Relaxed structures: P-4m2 InGaAs2(112) [zincblende (110)] on P-43m Cu3TaSe4(110)

1 cell of InGaAs2(112) on 1 of Cu3TaSe4(110), with [1-10] along [001]; the film is strained by −3.8% and −4.5% in the plane and +3.1% along its normal. The learned potential PET-MAD placed the film on the substrate, for up to three pairs of terminations. DFT then relaxed up to 6 Å on each side of the interface, with the rest of the substrate held and the rest of the film rigid, and the same atoms of each slab alone.

The strained slab of P-4m2 InGaAs2(112) [zincblende (110)] alone (22 As, 11 Ga and 11 In atoms), relaxed in r2SCAN+rVV10:
44
Lattice="5.6194 0 0 0 7.947 0 0 0 35.84" pbc="T T F"
As 1.541 1.942 6.802
As 1.798 6.128 7.016
In 0.371 4.08 7.594
Ga 0.428 0.024 7.683
In 2.725 2.062 9.173
As 4.259 0 9.294
Ga 2.796 6.019 9.278
As 4.259 4.107 9.491
As 1.461 5.988 11.364
In 5.584 0.118 11.523
As 1.522 2.146 11.531
Ga 0.034 4.046 11.515
As 4.267 4.021 13.522
Ga 2.827 2.095 13.627
In 2.745 6.068 13.629
As 4.265 0.169 13.734
As 1.457 2.065 15.666
Ga 0.017 0.139 15.772
In 5.555 4.112 15.773
As 1.455 6.16 15.879
As 4.267 0.108 17.811
In 2.745 2.155 17.917
Ga 2.827 6.13 17.916
As 4.265 4.203 18.023
As 1.457 6.099 19.955
In 5.555 0.199 20.061
Ga 0.017 4.174 20.06
As 1.455 2.247 20.167
As 4.267 4.143 22.099
Ga 2.827 2.217 22.204
In 2.745 6.19 22.206
As 4.265 0.291 22.311
Ga 0.04 0.264 24.316
As 1.512 2.175 24.288
In 5.573 4.202 24.318
As 1.463 6.267 24.464
As 4.253 0.206 26.331
In 2.728 2.259 26.643
As 4.272 4.312 26.558
Ga 2.807 6.233 26.552
In 0.37 0.239 28.211
Ga 0.444 4.285 28.17
As 1.798 6.146 28.808
As 1.554 2.358 29.029
